Relaxed structures from a DFT study of these cases:
- solid C11H23ClGeN2 (SMILES CC(C)[N]1C(C(C)(C)C)=[N+](C(C)C)[Ge-]1[Cl]); molecular crystal, 4 formula units per primitive cell, an ordered model of a disordered crystal
- gaseous C11H23ClGeN2 (SMILES CC(C)[N]1C(C(C)(C)C)=[N+](C(C)C)[Ge-]1[Cl]); 4 formula units per primitive cell, an ordered model of a disordered crystal

They can include metastable forms, forms that only their symmetry keeps from distorting, and reference structures, such as a clean host or a free molecule. Many lattices were held, and may come from another functional.

The crystal (C11H23ClGeN2), relaxed in rev-vdW-DF2 with the lattice free:
{"group": "C2/c", "cell": {"a": 22.558, "b": 8.382, "c": 14.94, "beta": 91.31}, "sites": [["C", "8f", 0.0112, 0.3993, 0.8745], ["C", "8f", 0.0466, 0.2728, 0.9266], ["C", "8f", 0.0522, 0.0895, 0.1057], ["C", "8f", 0.0759, 0.1544, 0.8632], ["C", "8f", 0.0926, 0.2752, 0.2196], ["C", "8f", 0.1062, 0.1941, 0.1295], ["C", "8f", 0.1198, 0.3222, 0.0597], ["C", "8f", 0.1604, 0.082, 0.1387], ["C", "8f", 0.1889, 0.3744, 0.681], ["C", "8f", 0.2068, 0.4655, 0.1399], ["C", "8f", 0.2302, 0.0264, 0.8955], ["Cl", "8f", 0.1067, 0.2605, 0.4744], ["Ge", "8f", 0.1556, 0.4944, 0.4412], ["H", "8f", 0.0102, 0.4828, 0.5795], ["H", "8f", 0.0107, 0.1585, 0.1027], ["H", "8f", 0.0153, 0.2094, 0.9691], ["H", "8f", 0.0237, 0.3418, 0.6671], ["H", "8f", 0.0403, 0.4676, 0.8301], ["H", "8f", 0.0425, 0.1014, 0.817], ["H", "8f", 0.0483, 0.0002, 0.1594], ["H", "8f", 0.0537, 0.3541, 0.2118], ["H", "8f", 0.0576, 0.023, 0.043], ["H", "8f", 0.0819, 0.1829, 0.2693], ["H", "8f", 0.0981, 0.0568, 0.9], ["H", "8f", 0.1091, 0.2161, 0.8226], ["H", "8f", 0.1296, 0.3455, 0.2478], ["H", "8f", 0.1426, 0.3778, 0.7029], ["H", "8f", 0.1522, 0.0059, 0.6919], ["H", "8f", 0.1667, 0.0156, 0.076], ["H", "8f", 0.1924, 0.2782, 0.6312], ["H", "8f", 0.1985, 0.0079, 0.3417], ["H", "8f", 0.2019, 0.1451, 0.1555], ["H", "8f", 0.206, 0.3732, 0.1924], ["H", "8f", 0.2166, 0.1424, 0.9231], ["H", "8f", 0.2178, 0.3459, 0.7393], ["H", "8f", 0.2272, 0.0641, 0.4488], ["N", "8f", 0.0912, 0.3551, 0.982], ["N", "8f", 0.1661, 0.4233, 0.0667]]}

A free molecule (11 C, 1 Cl, 1 Ge, 23 H and 2 N atoms), relaxed in rev-vdW-DF2:
38
pbc="F F F"
H 0.991 -0.816 3.617
H 2.606 -0.047 3.551
H 2.115 -1.241 2.313
H 0.286 2.698 2.375
H 1.485 2.246 3.623
H -0.137 1.511 3.637
H -3.318 0.874 -1.065
H -3.33 0.248 -2.736
H -1.92 1.158 -2.131
H -3.792 -1.47 -0.144
H -2.723 -2.822 -0.591
H -3.821 -2.102 -1.808
H 2.795 -0.208 0.306
H 3.13 -0.478 -1.415
H 2.17 -1.666 -0.497
H 0.573 -1.469 -2.465
H 1.611 -0.19 -3.124
H -0.12 0.12 -2.919
H 1.617 2.126 -0.23
H 0.42 2.179 -1.542
H 2.132 1.854 -1.912
H 1.986 1.136 1.458
H -1.496 -1.345 -2.17
Cl -1.468 -2.254 2.607
C -0.019 -0.096 -0.021
N 0.085 0.25 1.27
N -1.223 -0.67 -0.192
Ge -1.843 -0.204 1.695
C 1.762 -0.413 2.944
C 0.675 1.867 2.982
C -2.694 0.426 -1.855
C -3.165 -1.884 -0.953
C 2.369 -0.59 -0.628
C 0.746 -0.383 -2.47
C 1.327 1.667 -1.184
C 1.184 0.727 2.095
C -2.076 -0.887 -1.355
C 1.082 0.148 -1.067

A free molecule (11 C, 1 Cl, 1 Ge, 23 H and 2 N atoms), relaxed in rev-vdW-DF2:
38
pbc="F F F"
H 1.149 3.742 0.126
H 2.207 3.689 -1.311
H 2.461 2.549 0.048
H -0.992 2.088 -2.546
H 0.187 3.393 -2.86
H -0.892 3.484 -1.444
H -2.218 0.008 3.391
H -2.748 -1.69 3.452
H -3.356 -0.618 2.161
H -0.307 -2.481 3.421
H 0.209 -0.765 3.38
H 0.795 -1.899 2.146
H 2.361 -0.164 -1.186
H 2.302 -1.892 -1.609
H 2.241 -1.383 0.099
H 0.192 -2.875 0.312
H 0.262 -3.216 -1.425
H -1.239 -2.58 -0.722
H 0.301 0.12 -2.853
H -1.208 -0.745 -2.478
H 0.204 -1.633 -3.1
H 1.347 1.423 -1.872
H -1.6 -2.167 1.323
Cl 0.285 2.085 2.953
C -0.163 -0.022 -0.052
N 0.112 1.284 -0.174
N -0.998 -0.168 0.993
Ge -1.228 1.828 1.264
C 1.702 3.073 -0.551
C -0.299 2.799 -2.071
C -2.476 -0.868 2.774
C -0.075 -1.629 2.762
C 1.909 -1.128 -0.92
C -0.142 -2.522 -0.671
C -0.109 -0.808 -2.441
C 0.749 2.075 -1.216
C -1.292 -1.277 1.896
C 0.368 -1.109 -1.001
